Relaxed structures: Pmc21 AlGaN2(100) [wurtzite (11-20)] on Cmcm MgTi2O5(110)

2 cells of AlGaN2(100) on 1 of MgTi2O5(110), with [010] along [1-10]; the film is strained by −2.0% and −4.3% in the plane and +2.5% along its normal. The learned potential PET-MAD placed the film on the substrate, for up to three pairs of terminations. DFT then relaxed up to 6 Å on each side of the interface, with the rest of the substrate held and the rest of the film rigid, and the same atoms of each slab alone.

The strained slab of Pmc21 AlGaN2(100) [wurtzite (11-20)] alone (24 Al, 24 Ga and 48 N atoms), relaxed in r2SCAN+rVV10:
96
Lattice="5.1989 0 0 0 9.9689 0 0 0 32" pbc="T T F"
N 3.723 2.364 7.118
N 0.328 4.856 7.117
N 3.722 7.348 7.117
N 0.328 9.84 7.117
Al 0.146 1.63 7.338
Al 3.905 4.122 7.337
Al 0.146 6.614 7.338
Al 3.905 9.106 7.337
Ga 2.902 1.736 8.731
Ga 1.148 4.228 8.73
Ga 2.902 6.721 8.73
Ga 1.148 9.213 8.73
N 1.081 2.296 8.785
N 2.97 4.788 8.785
N 1.081 7.28 8.785
N 2.97 9.772 8.785
Al 0.293 1.728 10.4
N 3.748 2.357 10.379
Al 3.757 4.221 10.4
N 0.303 4.848 10.378
Al 0.293 6.713 10.4
N 3.748 7.341 10.379
Al 3.757 9.206 10.4
N 0.303 9.832 10.378
Ga 2.915 1.726 11.993
N 1.085 2.284 11.999
Ga 1.135 4.214 11.99
N 2.964 4.78 11.997
Ga 2.915 6.711 11.993
N 1.085 7.269 11.999
Ga 1.135 9.198 11.99
N 2.964 9.765 11.997
Al 0.299 1.724 13.603
N 3.761 2.362 13.604
Al 3.747 4.227 13.603
N 0.294 4.841 13.602
Al 0.299 6.708 13.603
N 3.761 7.347 13.604
Al 3.747 9.211 13.603
N 0.294 9.826 13.602
Ga 2.911 1.732 15.214
N 1.081 2.28 15.213
Ga 1.133 4.212 15.213
N 2.959 4.787 15.213
Ga 2.911 6.717 15.214
N 1.081 7.264 15.213
Ga 1.133 9.197 15.213
N 2.959 9.771 15.213
Al 0.299 1.724 16.823
N 3.761 2.362 16.823
Al 3.747 4.227 16.823
N 0.294 4.841 16.822
Al 0.299 6.708 16.823
N 3.761 7.347 16.823
Al 3.747 9.211 16.823
N 0.294 9.826 16.822
Ga 2.911 1.732 18.433
N 1.081 2.28 18.433
Ga 1.133 4.212 18.432
N 2.959 4.787 18.432
Ga 2.911 6.717 18.433
N 1.081 7.264 18.433
Ga 1.133 9.197 18.432
N 2.959 9.771 18.432
Al 0.294 1.725 20.038
N 3.754 2.358 20.038
Al 3.748 4.222 20.036
N 0.289 4.846 20.035
Al 0.294 6.71 20.038
N 3.754 7.343 20.038
Al 3.748 9.207 20.036
N 0.289 9.83 20.035
Ga 2.901 1.723 21.629
Ga 1.139 4.214 21.628
Ga 2.901 6.707 21.629
Ga 1.139 9.198 21.628
N 1.07 2.282 21.652
N 2.971 4.776 21.652
N 1.07 7.266 21.652
N 2.971 9.76 21.652
Al 0.276 1.728 23.282
N 3.747 2.361 23.254
Al 3.767 4.22 23.281
N 0.295 4.852 23.254
Al 0.276 6.712 23.282
N 3.747 7.345 23.254
Al 3.767 9.205 23.281
N 0.295 9.836 23.254
Ga 2.757 1.602 24.688
Ga 1.285 4.093 24.688
Ga 2.757 6.586 24.688
Ga 1.285 9.077 24.688
N 1.051 2.29 24.87
N 2.989 4.784 24.87
N 1.051 7.275 24.87
N 2.989 9.768 24.87

The interface (24 Al, 24 Ga, 12 Mg, 48 N, 60 O and 24 Ti atoms), relaxed in r2SCAN+rVV10:
192
Lattice="5.1989 0 0 0 9.9689 0 0 0 51.84" pbc="T T F"
O 4.044 5.537 6.553
O 4.047 9.415 6.552
O 4.894 2.494 6.771
Mg 4.967 7.478 6.952
Ti 0.211 0.69 7.229
Ti 0.207 4.295 7.229
O 1.189 6.104 7.206
O 1.191 8.848 7.209
O 1.949 1.106 7.749
O 1.949 3.879 7.75
Ti 2.766 5.635 7.934
Ti 2.769 9.317 7.935
Mg 3.236 2.493 8.286
O 3.503 7.477 8.329
O 4.423 0.698 8.738
O 4.423 4.286 8.739
O 2.526 5.578 9.963
O 2.528 9.375 9.964
O 3.365 2.493 10.329
Mg 3.559 7.476 10.357
Ti 4.138 0.663 10.665
Ti 4.139 4.322 10.665
O 4.936 6.112 10.903
O 4.938 8.839 10.905
O 0.565 1.126 11.298
O 0.565 3.857 11.3
Ti 1.365 5.651 11.534
Ti 1.365 9.302 11.534
Mg 1.938 2.492 11.755
O 2.133 7.477 11.829
O 3 0.623 12.163
O 3 4.362 12.163
O 1.176 5.607 13.461
O 1.176 9.346 13.461
O 2.043 2.492 13.794
Mg 2.237 7.477 13.869
Ti 2.811 0.666 14.089
Ti 2.811 4.318 14.089
O 3.592 6.117 14.389
O 3.592 8.836 14.389
O 4.443 1.132 14.717
O 4.443 3.852 14.717
Ti 0.025 5.651 15.017
Ti 0.025 9.302 15.017
Mg 0.599 2.492 15.238
O 0.794 7.477 15.313
O 1.66 0.623 15.646
O 1.66 4.362 15.646
O 5.036 5.607 16.944
O 5.036 9.346 16.944
O 0.704 2.492 17.277
Mg 0.898 7.477 17.352
Ti 1.472 0.666 17.572
Ti 1.472 4.318 17.572
O 2.253 6.117 17.872
O 2.253 8.836 17.872
O 3.104 1.132 18.2
O 3.104 3.852 18.2
Ti 3.885 5.651 18.5
Ti 3.885 9.302 18.5
Mg 4.459 2.492 18.721
O 4.653 7.477 18.796
O 0.321 0.623 19.129
O 0.321 4.362 19.129
O 3.697 5.607 20.427
O 3.697 9.346 20.427
O 4.563 2.492 20.76
Mg 4.758 7.477 20.835
Ti 0.14 4.319 21.036
Ti 0.135 0.658 21.05
O 0.917 6.117 21.348
O 0.928 8.834 21.341
O 1.745 1.117 21.733
O 1.744 3.863 21.724
Ti 2.535 5.675 22.001
Ti 2.542 9.28 22.009
Mg 3.107 2.485 22.213
O 3.343 7.483 22.256
O 4.173 0.601 22.601
O 4.157 4.365 22.57
O 2.388 5.738 23.925
O 2.345 9.208 23.945
O 3.355 2.485 24.26
Mg 3.532 7.476 24.3
Ti 4.12 4.361 24.448
Ti 4.146 0.676 24.513
O 4.884 6.075 24.714
O 4.856 8.899 24.753
O 0.547 3.8 25.111
O 0.556 1.22 25.184
Ti 1.251 5.522 25.54
Ti 1.272 9.338 25.542
Mg 2.228 2.491 25.845
O 2.959 4.55 26.006
O 2.982 0.394 26.088
O 1.5 7.508 26.075
N 0.545 5.194 27.489
N 3.725 2.613 27.612
Ga 3.952 4.503 27.615
N 3.835 7.584 27.611
Ga 3.82 9.432 27.572
N 0.506 9.951 27.555
Ga 0.414 7.114 27.666
Ga 0.157 1.809 27.761
N 1.203 2.675 29.115
Al 1.281 4.562 29.107
N 3.009 0.189 29.182
Al 2.948 2.042 29.186
N 3.031 5.152 29.163
Al 3.06 7.02 29.162
N 1.33 7.645 29.243
Al 1.292 9.482 29.2
N 0.48 0.115 30.784
Ga 0.392 2.041 30.794
N 3.761 2.595 30.791
Ga 3.851 4.524 30.782
N 0.494 5.067 30.755
Ga 0.442 7.002 30.804
N 3.819 7.567 30.808
Ga 3.852 9.494 30.783
N 3.007 0.169 32.393
Al 2.999 2.03 32.399
N 1.258 2.668 32.387
Al 1.264 4.533 32.384
N 3.009 5.153 32.392
Al 3.017 7.017 32.396
N 1.278 7.65 32.405
Al 1.265 9.513 32.395
N 0.474 0.105 34.002
Ga 0.427 2.034 34.003
N 3.796 2.582 34.002
Ga 3.847 4.515 34.002
N 0.474 5.089 34.002
Ga 0.427 7.019 34.003
N 3.796 7.566 34.002
Ga 3.847 9.499 34.002
N 3.009 0.159 35.611
Al 3.014 2.026 35.612
N 1.276 2.665 35.612
Al 1.262 4.529 35.612
N 3.009 5.143 35.611
Al 3.014 7.01 35.612
N 1.276 7.649 35.612
Al 1.262 9.513 35.612
N 0.474 0.105 37.221
Ga 0.427 2.034 37.222
N 3.796 2.582 37.222
Ga 3.847 4.515 37.221
N 0.474 5.089 37.221
Ga 0.427 7.019 37.222
N 3.796 7.566 37.222
Ga 3.847 9.499 37.221
N 3.009 0.159 38.831
Al 3.014 2.026 38.832
N 1.276 2.665 38.832
Al 1.262 4.529 38.831
N 3.009 5.143 38.831
Al 3.014 7.01 38.832
N 1.276 7.649 38.832
Al 1.262 9.513 38.831
N 0.479 0.101 40.435
Ga 0.428 2.031 40.438
N 3.8 2.589 40.434
Ga 3.852 4.519 40.44
N 0.479 5.085 40.435
Ga 0.428 7.016 40.438
N 3.8 7.573 40.434
Ga 3.852 9.504 40.44
Al 3.009 2.027 42.027
Al 1.272 4.52 42.027
Al 3.009 7.012 42.027
Al 1.272 9.505 42.027
N 3.015 0.161 42.052
N 1.265 2.655 42.052
N 3.015 5.146 42.052
N 1.265 7.639 42.052
N 0.477 0.107 43.641
N 3.801 2.598 43.642
N 0.477 5.091 43.641
N 3.801 7.582 43.642
Ga 0.419 2.037 43.696
Ga 3.859 4.529 43.698
Ga 0.419 7.022 43.696
Ga 3.859 9.513 43.698
Al 2.861 1.934 45.078
Al 1.417 4.428 45.078
Al 2.861 6.918 45.078
Al 1.417 9.412 45.078
N 3.036 0.177 45.304
N 1.244 2.67 45.302
N 3.036 5.162 45.304
N 1.244 7.655 45.302

The strained slab of Pmc21 AlGaN2(100) [wurtzite (11-20)] alone (24 Al, 24 Ga and 48 N atoms), relaxed in r2SCAN+rVV10:
96
Lattice="5.1989 0 0 0 9.9689 0 0 0 32" pbc="T T F"
N 0.495 0.113 7.127
N 3.777 2.605 7.127
N 0.495 5.097 7.127
N 3.777 7.589 7.127
Ga 0.287 1.922 7.29
Ga 3.986 4.414 7.289
Ga 0.287 6.906 7.29
Ga 3.986 9.398 7.289
N 3.006 0.183 8.742
Al 2.996 2.042 8.712
N 1.267 2.675 8.742
Al 1.276 4.534 8.712
N 3.006 5.167 8.742
Al 2.996 7.026 8.712
N 1.267 7.66 8.742
Al 1.276 9.518 8.712
N 0.486 0.1 10.349
N 3.787 2.591 10.349
N 0.486 5.084 10.349
N 3.787 7.575 10.349
Ga 0.419 2.03 10.361
Ga 3.853 4.521 10.361
Ga 0.419 7.014 10.361
Ga 3.853 9.505 10.361
N 3.006 0.174 11.962
Al 3.009 2.037 11.957
N 1.268 2.67 11.961
Al 1.264 4.533 11.959
N 3.006 5.159 11.962
Al 3.009 7.021 11.957
N 1.268 7.655 11.961
Al 1.264 9.518 11.959
N 0.474 0.11 13.567
Ga 0.427 2.04 13.568
N 3.796 2.587 13.568
Ga 3.848 4.52 13.567
N 0.474 5.095 13.567
Ga 0.427 7.024 13.568
N 3.796 7.572 13.568
Ga 3.848 9.505 13.567
N 3.009 0.165 15.177
Al 3.014 2.031 15.177
N 1.276 2.67 15.178
Al 1.263 4.535 15.177
N 3.009 5.149 15.177
Al 3.014 7.016 15.177
N 1.276 7.655 15.178
Al 1.263 9.519 15.177
N 0.474 0.11 16.787
Ga 0.427 2.04 16.788
N 3.796 2.587 16.787
Ga 3.848 4.52 16.787
N 0.474 5.095 16.787
Ga 0.427 7.024 16.788
N 3.796 7.572 16.787
Ga 3.848 9.505 16.787
N 3.009 0.165 18.396
Al 3.014 2.031 18.397
N 1.276 2.67 18.397
Al 1.263 4.535 18.397
N 3.009 5.149 18.396
Al 3.014 7.016 18.397
N 1.276 7.655 18.397
Al 1.263 9.519 18.397
N 0.479 0.107 20
Ga 0.428 2.037 20.003
N 3.8 2.595 19.999
Ga 3.852 4.525 20.005
N 0.479 5.091 20
Ga 0.428 7.021 20.003
N 3.8 7.579 19.999
Ga 3.852 9.51 20.005
N 3.015 0.167 21.618
Al 3.009 2.033 21.592
N 1.265 2.66 21.617
Al 1.272 4.526 21.592
N 3.015 5.152 21.618
Al 3.009 7.018 21.592
N 1.265 7.645 21.617
Al 1.272 9.511 21.592
N 0.477 0.112 23.206
N 3.801 2.604 23.207
N 0.477 5.097 23.206
N 3.801 7.588 23.207
Ga 0.42 2.043 23.261
Ga 3.859 4.535 23.263
Ga 0.42 7.027 23.261
Ga 3.859 9.519 23.263
Al 2.861 1.94 24.643
Al 1.417 4.433 24.643
Al 2.861 6.924 24.643
Al 1.417 9.418 24.643
N 3.036 0.183 24.869
N 1.244 2.676 24.867
N 3.036 5.167 24.869
N 1.244 7.66 24.867
